Relaxed crystal structures

Ti8ON (P4/mmm), relaxed in r2SCAN:
{"group": "P4/mmm", "cell": {"a": 4.257, "c": 7.86}, "sites": [["Ti", "2f", 0, 0.5, 0], ["Ti", "2g", 0, 0, 0.2641], ["Ti", "2h", 0.5, 0.5, 0.2603], ["Ti", "2e", 0, 0.5, 0.5], ["O", "1a", 0, 0, 0], ["N", "1c", 0.5, 0.5, 0]]}

Ti9O2N4 (C2/m), relaxed in r2SCAN:
{"group": "C2/m", "cell": {"a": 5.095, "b": 9.114, "c": 7.279, "beta": 88.57}, "sites": [["Ti", "2c", 0, 0, 0.5], ["Ti", "4i", 0.6669, 0, 0.1752], ["Ti", "4h", 0, 0.3167, 0.5], ["Ti", "8j", 0.6621, 0.3258, 0.1694], ["O", "4g", 0, 0.3385, 0], ["N", "8j", 0.3303, 0.3371, 0.3325]]}
